Relaxed structures: F-43m BeTe(111)B on P41212 TeO2(110)

8 cells of BeTe(111)B on 2 of TeO2(110), with [10-1] along [001]; the film is strained by −2.3% and −4.8% in the plane and +1.5% along its normal. The learned potential PET-MAD placed the film on the substrate, for up to three pairs of terminations. DFT then relaxed up to 6 Å on each side of the interface, with the rest of the substrate held and the rest of the film rigid, and the same atoms of each slab alone.

The interface (56 Be, 96 O and 104 Te atoms), relaxed in r2SCAN+rVV10:
256
Lattice="0 7.6001 0 -13.5083 0 0 0 0 60.48" pbc="T T F"
O -8.369 2.938 6.81
O -1.615 2.938 6.81
Te -9.871 2.231 7.506
Te -3.117 2.231 7.506
Te -7.262 7.58 7.615
Te -0.508 7.58 7.615
O -9.163 0.399 7.812
O -2.409 0.399 7.812
O -13.187 1.213 8.732
O -6.433 1.213 8.732
O -7.305 6.059 8.682
O -0.55 6.059 8.682
O -9.71 2.478 9.415
O -2.956 2.478 9.415
O -10.588 5.314 9.518
O -3.834 5.314 9.518
O -12.237 3.252 10.288
O -5.483 3.252 10.288
O -8.152 4.215 10.54
O -1.398 4.215 10.54
Te -10.238 3.938 10.666
Te -3.483 3.938 10.666
Te -13.419 1.886 10.806
Te -6.665 1.886 10.806
Te -6.966 5.653 10.763
Te -0.212 5.653 10.763
Te -10.203 7.555 10.936
Te -3.449 7.555 10.936
O -12.25 0.441 11.236
O -5.496 0.441 11.236
O -8.158 7.076 11.164
O -1.403 7.076 11.164
O -9.763 1.356 12.155
O -3.009 1.356 12.155
O -10.59 6.146 12.153
O -3.836 6.146 12.153
O -13.097 2.395 12.82
O -6.343 2.395 12.82
O -7.132 5.246 12.863
O -0.378 5.246 12.863
O -8.795 3.311 13.777
O -2.041 3.311 13.777
O -11.467 4.289 13.777
O -4.713 4.289 13.777
Te -6.754 3.8 14.03
Te 0 3.8 14.03
Te -9.977 1.9 14.184
Te -3.223 1.9 14.184
Te -10.286 5.7 14.184
Te -3.531 5.7 14.184
Te -6.754 0 14.338
Te 0 0 14.338
O -8.795 0.489 14.591
O -2.041 0.489 14.591
O -11.467 7.111 14.591
O -4.713 7.111 14.591
O -13.101 1.411 15.52
O -6.347 1.411 15.52
O -7.161 6.189 15.52
O -0.407 6.189 15.52
O -9.724 2.389 16.225
O -2.97 2.389 16.225
O -10.539 5.211 16.225
O -3.784 5.211 16.225
O -12.172 3.311 17.154
O -5.418 3.311 17.154
O -8.09 4.289 17.154
O -1.336 4.289 17.154
Te -10.131 3.8 17.407
Te -3.377 3.8 17.407
Te -13.354 1.9 17.561
Te -6.6 1.9 17.561
Te -6.909 5.7 17.561
Te -0.154 5.7 17.561
Te -10.131 0 17.715
Te -3.377 0 17.715
O -12.172 0.489 17.968
O -5.418 0.489 17.968
O -8.09 7.111 17.968
O -1.336 7.111 17.968
O -9.724 1.411 18.897
O -2.97 1.411 18.897
O -10.539 6.189 18.897
O -3.784 6.189 18.897
O -13.101 2.389 19.602
O -6.347 2.389 19.602
O -7.161 5.211 19.602
O -0.407 5.211 19.602
O -8.795 3.311 20.531
O -2.041 3.311 20.531
O -11.467 4.289 20.531
O -4.713 4.289 20.531
Te -6.754 3.8 20.784
Te 0 3.8 20.784
Te -9.977 1.9 20.938
Te -3.223 1.9 20.938
Te -10.286 5.7 20.938
Te -3.531 5.7 20.938
Te -6.754 0 21.093
Te 0 0 21.093
O -8.795 0.489 21.345
O -2.041 0.489 21.345
O -11.467 7.111 21.345
O -4.713 7.111 21.345
O -6.387 1.486 22.195
O -13.129 1.414 22.313
O -0.419 6.172 22.254
O -7.144 6.261 22.39
O -9.757 2.325 22.984
O -2.876 2.379 22.955
O -3.768 5.129 22.964
O -10.528 5.188 22.969
O -8.064 4.219 23.676
O -5.369 3.218 23.95
O -12.116 3.338 23.983
O -1.261 4.313 24.01
Te -10.037 3.79 24.147
Te -3.342 3.74 24.189
Te -6.517 1.758 24.312
Te -6.938 5.619 24.324
Te -0.069 5.748 24.3
Te -3.244 0.096 24.354
O -5.385 0.275 24.381
Te -13.319 1.938 24.356
Te -10.077 0.215 24.523
O -12.097 0.564 24.717
O -1.224 7.171 24.725
O -8.17 6.864 24.956
O -3.062 1.445 25.56
O -9.598 1.558 25.642
O -3.664 6.2 25.564
O -10.684 6.44 25.867
O -6.069 1.999 26.347
O -7.52 4.438 26.281
O -0.137 5.304 26.389
O -13.099 2.478 26.49
O -4.69 4.301 27.082
O -6.026 6.786 27.164
O -11.013 4.236 27.321
Te -6.416 3.472 27.41
Te -4.34 6.23 27.382
Te -12.989 3.991 27.528
Te -9.916 5.786 27.454
O -11.068 6.691 28.649
Be -10.626 0.158 29.603
Te -8.254 0.2 30.109
Te -12.099 1.934 30.263
Te -1.858 7.461 30.295
Te -1.985 3.569 30.352
Te -8.828 4.01 30.403
Te -5.364 5.541 30.52
Be -0.768 1.723 31.344
Be -7.619 5.832 31.389
Be -8.075 2.035 31.471
Be -10.776 3.354 31.532
Be -1.332 5.525 31.487
Be -3.838 7.053 31.485
Be -3.915 4.045 31.563
Te -10.935 7.511 33.643
Te -0.777 1.786 33.78
Te -7.573 1.887 33.8
Te -0.783 5.612 33.81
Te -7.593 5.695 33.809
Te -4.178 7.549 33.799
Te -10.948 3.742 33.858
Te -4.181 3.703 33.878
Be -13.078 7.524 34.649
Be -9.853 1.754 34.661
Be -2.977 1.811 34.677
Be -13.189 3.686 34.669
Be -6.447 3.796 34.666
Be -3.02 5.637 34.686
Be -9.831 5.71 34.67
Be -6.428 7.56 34.654
Te -9.786 1.834 37.107
Te -3.032 1.834 37.107
Te -13.163 3.734 37.107
Te -6.409 3.734 37.107
Te -9.786 5.634 37.107
Te -3.032 5.634 37.107
Te -13.163 7.534 37.107
Te -6.409 7.534 37.107
Be -12.02 1.834 37.974
Be -5.266 1.834 37.974
Be -8.643 3.734 37.974
Be -1.889 3.734 37.974
Be -12.02 5.634 37.974
Be -5.266 5.634 37.974
Be -8.643 7.534 37.974
Be -1.889 7.534 37.974
Te -12.037 1.834 40.416
Te -5.283 1.834 40.416
Te -8.66 3.734 40.416
Te -1.906 3.734 40.416
Te -12.037 5.634 40.416
Te -5.283 5.634 40.416
Te -8.66 7.534 40.416
Te -1.906 7.534 40.416
Be -7.517 1.834 41.282
Be -0.763 1.834 41.282
Be -10.894 3.734 41.282
Be -4.14 3.734 41.282
Be -7.517 5.634 41.282
Be -0.763 5.634 41.282
Be -10.894 7.534 41.282
Be -4.14 7.534 41.282
Te -7.534 1.834 43.724
Te -0.78 1.834 43.724
Te -10.911 3.734 43.724
Te -4.157 3.734 43.724
Te -7.534 5.634 43.724
Te -0.78 5.634 43.724
Te -10.911 7.534 43.724
Te -4.157 7.534 43.724
Be -9.768 1.834 44.59
Be -3.014 1.834 44.59
Be -13.146 3.734 44.59
Be -6.391 3.734 44.59
Be -9.768 5.634 44.59
Be -3.014 5.634 44.59
Be -13.146 7.534 44.59
Be -6.391 7.534 44.59
Te -9.786 1.834 47.032
Te -3.032 1.834 47.032
Te -13.163 3.734 47.032
Te -6.409 3.734 47.032
Te -9.786 5.634 47.032
Te -3.032 5.634 47.032
Te -13.163 7.534 47.032
Te -6.409 7.534 47.032
Be -8.642 3.734 47.84
Be -1.888 7.534 47.84
Be -12.016 1.84 47.88
Be -5.262 1.829 47.882
Be -1.887 3.735 47.87
Be -12.016 5.629 47.882
Be -5.262 5.64 47.88
Be -8.641 7.535 47.87
Te -8.707 3.734 50.291
Te -1.952 7.534 50.291
Te -5.215 1.752 50.385
Te -11.968 1.922 50.38
Te -11.969 5.552 50.385
Te -5.213 5.722 50.38
Te -1.891 3.737 50.452
Te -8.645 7.537 50.452
Be -0.708 1.78 50.709
Be -7.462 1.891 50.72
Be -4.183 3.738 50.733
Be -7.462 5.58 50.709
Be -0.708 5.691 50.72
Be -10.937 7.538 50.733
Be -10.803 3.737 51.534
Be -4.049 7.537 51.534
Te -10.507 3.728 53.734
Te -3.753 7.528 53.734

The strained slab of F-43m BeTe(111)B alone (56 Be and 56 Te atoms), relaxed in r2SCAN+rVV10:
112
Lattice="0 7.6001 0 -13.5083 0 0 0 0 38.4" pbc="T T F"
Te -12.125 1.835 7.51
Te -1.923 3.687 7.501
Te -8.676 3.782 7.501
Te -5.371 5.636 7.509
Te -8.677 7.486 7.501
Te -1.923 7.583 7.501
Be -10.681 0.359 8.609
Be -8.07 1.834 8.621
Be -0.801 1.835 8.553
Be -10.681 3.311 8.609
Be -3.928 4.159 8.609
Be -7.555 5.635 8.553
Be -1.317 5.635 8.621
Be -3.928 7.112 8.609
Te -7.533 1.834 10.965
Te -0.795 1.834 10.973
Te -10.933 3.749 10.963
Te -4.179 3.719 10.963
Te -7.549 5.634 10.973
Te -0.779 5.634 10.965
Te -10.933 7.519 10.963
Te -4.179 7.549 10.963
Be -9.781 1.834 11.837
Be -3.004 1.834 11.833
Be -13.166 3.716 11.832
Be -6.412 3.752 11.831
Be -9.758 5.634 11.833
Be -3.027 5.634 11.837
Be -6.412 7.516 11.832
Be -13.167 7.552 11.832
Te -9.774 1.832 14.271
Te -3.02 1.832 14.271
Te -13.151 3.732 14.271
Te -6.397 3.732 14.271
Te -9.774 5.632 14.271
Te -3.02 5.632 14.271
Te -13.151 7.532 14.271
Te -6.397 7.532 14.271
Be -12.008 1.833 15.137
Be -5.254 1.833 15.137
Be -8.631 3.732 15.137
Be -1.877 3.732 15.137
Be -12.008 5.633 15.137
Be -5.254 5.633 15.137
Be -8.631 7.532 15.137
Be -1.877 7.532 15.137
Te -12.025 1.832 17.579
Te -5.271 1.832 17.579
Te -8.648 3.732 17.579
Te -1.894 3.732 17.579
Te -12.025 5.632 17.579
Te -5.271 5.632 17.579
Te -8.648 7.532 17.579
Te -1.894 7.532 17.579
Be -7.505 1.833 18.445
Be -0.751 1.833 18.445
Be -10.882 3.732 18.445
Be -4.128 3.732 18.445
Be -7.505 5.633 18.445
Be -0.751 5.633 18.445
Be -10.882 7.532 18.445
Be -4.128 7.532 18.445
Te -7.522 1.832 20.887
Te -0.768 1.832 20.887
Te -10.899 3.732 20.887
Te -4.145 3.732 20.887
Te -7.522 5.632 20.887
Te -0.768 5.632 20.887
Te -10.899 7.532 20.887
Te -4.145 7.532 20.887
Be -9.757 1.833 21.753
Be -3.002 1.833 21.753
Be -13.134 3.732 21.753
Be -6.38 3.732 21.753
Be -9.757 5.633 21.753
Be -3.002 5.633 21.753
Be -13.134 7.532 21.753
Be -6.38 7.532 21.753
Te -9.774 1.832 24.195
Te -3.02 1.832 24.195
Te -13.151 3.732 24.195
Te -6.397 3.732 24.195
Te -9.774 5.632 24.195
Te -3.02 5.632 24.195
Te -13.151 7.532 24.195
Te -6.397 7.532 24.195
Be -12.004 1.839 25.043
Be -5.25 1.827 25.045
Be -8.63 3.733 25.003
Be -1.875 3.733 25.033
Be -12.004 5.627 25.045
Be -5.25 5.638 25.043
Be -8.629 7.533 25.033
Be -1.876 7.533 25.003
Te -5.203 1.75 27.548
Te -11.956 1.921 27.543
Te -8.695 3.732 27.454
Te -11.957 5.55 27.548
Te -5.201 5.721 27.543
Te -1.94 7.532 27.454
Te -1.879 3.735 27.616
Te -8.633 7.535 27.616
Be -0.696 1.779 27.872
Be -7.45 1.89 27.883
Be -4.171 3.736 27.896
Be -7.45 5.579 27.872
Be -0.696 5.69 27.883
Be -10.925 7.536 27.896
Be -10.791 3.736 28.697
Be -4.037 7.536 28.697
Te -10.495 3.727 30.897
Te -3.741 7.527 30.897

The interface (56 Be, 96 O and 104 Te atoms), relaxed in r2SCAN+rVV10:
256
Lattice="0 7.6001 0 -13.5083 0 0 0 0 60.48" pbc="T T F"
O -8.707 0.999 6.775
O -1.953 0.999 6.775
Te -13.436 0.448 7.238
Te -6.682 0.448 7.238
Te -10.224 1.982 7.242
Te -3.47 1.982 7.242
O -11.292 0.449 7.507
O -4.538 0.449 7.507
O -13.38 1.951 8.351
O -6.626 1.951 8.351
O -7.098 6.646 8.376
O -0.343 6.646 8.376
O -9.777 2.397 9.053
O -3.023 2.397 9.053
O -10.597 5.323 9.116
O -3.843 5.323 9.116
O -8.072 4.394 9.861
O -1.318 4.394 9.861
O -12.178 3.455 10.203
O -5.424 3.455 10.203
Te -10.144 4.003 10.279
Te -3.39 4.003 10.279
Te -6.894 5.776 10.372
Te -0.14 5.776 10.372
Te -13.394 2.041 10.478
Te -6.64 2.041 10.478
O -12.237 0.549 10.646
O -5.483 0.549 10.646
Te -10.146 7.571 10.568
Te -3.392 7.571 10.568
O -8.149 7.1 10.929
O -1.395 7.1 10.929
O -9.803 1.386 11.792
O -3.049 1.386 11.792
O -10.64 6.176 11.777
O -3.886 6.176 11.777
O -7.152 5.154 12.411
O -0.398 5.154 12.411
O -13.082 2.323 12.552
O -6.328 2.323 12.552
O -8.795 3.311 13.418
O -2.041 3.311 13.418
O -11.467 4.289 13.418
O -4.713 4.289 13.418
Te -6.754 3.8 13.671
Te 0 3.8 13.671
Te -9.977 1.9 13.825
Te -3.223 1.9 13.825
Te -10.286 5.7 13.825
Te -3.531 5.7 13.825
Te -6.754 0 13.98
Te 0 0 13.98
O -8.795 0.489 14.233
O -2.041 0.489 14.233
O -11.467 7.111 14.233
O -4.713 7.111 14.233
O -13.101 1.411 15.161
O -6.347 1.411 15.161
O -7.161 6.189 15.161
O -0.407 6.189 15.161
O -9.724 2.389 15.867
O -2.97 2.389 15.867
O -10.539 5.211 15.867
O -3.784 5.211 15.867
O -12.172 3.311 16.795
O -5.418 3.311 16.795
O -8.09 4.289 16.795
O -1.336 4.289 16.795
Te -10.131 3.8 17.048
Te -3.377 3.8 17.048
Te -13.354 1.9 17.202
Te -6.6 1.9 17.202
Te -6.909 5.7 17.202
Te -0.154 5.7 17.202
Te -10.131 0 17.357
Te -3.377 0 17.357
O -12.172 0.489 17.61
O -5.418 0.489 17.61
O -8.09 7.111 17.61
O -1.336 7.111 17.61
O -9.724 1.411 18.538
O -2.97 1.411 18.538
O -10.539 6.189 18.538
O -3.784 6.189 18.538
O -13.101 2.389 19.244
O -6.347 2.389 19.244
O -7.161 5.211 19.244
O -0.407 5.211 19.244
O -8.795 3.311 20.172
O -2.041 3.311 20.172
O -11.467 4.289 20.172
O -4.713 4.289 20.172
Te -6.754 3.8 20.425
Te 0 3.8 20.425
Te -9.977 1.9 20.579
Te -3.223 1.9 20.579
Te -10.286 5.7 20.579
Te -3.531 5.7 20.579
Te -6.754 0 20.734
Te 0 0 20.734
O -8.795 0.489 20.987
O -2.041 0.489 20.987
O -11.467 7.111 20.987
O -4.713 7.111 20.987
O -7.18 6.121 21.835
O -0.413 6.129 21.856
O -6.372 1.35 22.003
O -13.092 1.362 21.97
O -9.659 2.384 22.64
O -2.89 2.378 22.633
O -10.503 5.171 22.607
O -3.716 5.194 22.61
O -5.367 3.311 23.454
O -12.145 3.294 23.608
O -1.299 4.348 23.721
Te -10.137 3.784 23.839
Te -3.373 3.784 23.819
O -8.037 4.382 23.761
Te -0.136 5.823 23.91
Te -6.879 5.86 23.903
Te -13.404 1.928 24.016
Te -6.604 1.993 24.022
Te -10.101 0.234 24.124
Te -3.376 0.203 24.13
O -8.077 7.294 24.14
O -1.345 7.24 24.168
O -12.211 0.575 24.546
O -5.439 0.621 24.553
O -9.681 1.526 25.314
O -2.921 1.468 25.332
O -10.371 6.216 25.322
O -3.707 6.181 25.334
O -0.016 2.661 26.04
O -6.365 2.932 26.018
O -0.263 5.687 26.038
O -6.876 5.801 26.017
O -2.288 4.247 26.998
O -8.904 4.3 26.979
O -11.562 4.358 26.977
Te -0.172 4.153 27.104
Te -6.773 4.333 27.149
Te -10.216 5.62 27.113
Te -3.219 5.879 27.15
O -4.785 5.064 27.732
Te -4.461 0.331 30.369
Te -7.765 2.179 30.361
Te -1.014 2.26 30.378
Te -1.006 5.974 30.422
Te -7.781 6.089 30.414
Te -11.209 4.115 30.456
Be -6.633 0.344 31.432
Be -0.407 0.335 31.523
Be -3.021 1.797 31.484
Be -9.742 2.641 31.512
Be -13.41 4.101 31.459
Be -7.163 4.119 31.499
Be -9.768 5.597 31.543
Be -3.034 6.461 31.494
Te -3.265 2.237 33.844
Te -6.618 4.123 33.846
Te -3.267 6.009 33.849
Te -13.373 0.321 33.86
Te -6.632 0.326 33.855
Te -10.014 2.203 33.86
Te -13.393 4.118 33.872
Te -10.018 6.038 33.88
Be -8.836 0.323 34.729
Be -2.116 0.324 34.726
Be -12.249 2.237 34.724
Be -5.496 2.207 34.719
Be -8.861 4.118 34.731
Be -2.096 4.121 34.723
Be -12.256 6.002 34.726
Be -5.499 6.041 34.718
Te -8.86 0.322 37.162
Te -2.106 0.322 37.162
Te -12.238 2.222 37.162
Te -5.483 2.222 37.162
Te -8.86 4.122 37.162
Te -2.106 4.122 37.162
Te -12.238 6.022 37.162
Te -5.483 6.022 37.162
Be -11.095 0.322 38.029
Be -4.34 0.322 38.029
Be -7.718 2.222 38.029
Be -0.963 2.222 38.029
Be -11.095 4.122 38.029
Be -4.34 4.122 38.029
Be -7.718 6.022 38.029
Be -0.963 6.022 38.029
Te -11.112 0.322 40.47
Te -4.358 0.322 40.47
Te -7.735 2.222 40.47
Te -0.981 2.222 40.47
Te -11.112 4.122 40.47
Te -4.358 4.122 40.47
Te -7.735 6.022 40.47
Te -0.981 6.022 40.47
Be -13.346 0.322 41.337
Be -6.592 0.322 41.337
Be -9.969 2.222 41.337
Be -3.215 2.222 41.337
Be -13.346 4.122 41.337
Be -6.592 4.122 41.337
Be -9.969 6.022 41.337
Be -3.215 6.022 41.337
Te -13.363 0.322 43.779
Te -6.609 0.322 43.779
Te -9.986 2.222 43.779
Te -3.232 2.222 43.779
Te -13.363 4.122 43.779
Te -6.609 4.122 43.779
Te -9.986 6.022 43.779
Te -3.232 6.022 43.779
Be -8.843 0.322 44.645
Be -2.089 0.322 44.645
Be -12.22 2.222 44.645
Be -5.466 2.222 44.645
Be -8.843 4.122 44.645
Be -2.089 4.122 44.645
Be -12.22 6.022 44.645
Be -5.466 6.022 44.645
Te -8.86 0.322 47.087
Te -2.106 0.322 47.087
Te -12.238 2.222 47.087
Te -5.483 2.222 47.087
Te -8.86 4.122 47.087
Te -2.106 4.122 47.087
Te -12.238 6.022 47.087
Te -5.483 6.022 47.087
Be -11.091 0.317 47.937
Be -4.336 0.328 47.935
Be -7.716 2.223 47.925
Be -0.962 2.223 47.894
Be -11.091 4.128 47.935
Be -4.337 4.117 47.937
Be -7.716 6.023 47.894
Be -0.962 6.023 47.925
Te -1.027 2.222 50.346
Te -7.781 6.022 50.346
Te -11.044 0.24 50.44
Te -4.288 0.41 50.435
Te -4.29 4.04 50.44
Te -11.042 4.21 50.435
Te -7.72 2.225 50.507
Te -0.966 6.025 50.507
Be -6.537 0.268 50.764
Be -13.291 0.38 50.775
Be -10.012 2.226 50.788
Be -13.291 4.069 50.764
Be -6.537 4.179 50.775
Be -3.258 6.026 50.788
Be -3.124 2.226 51.589
Be -9.878 6.026 51.589
Te -2.828 2.217 53.789
Te -9.582 6.017 53.789
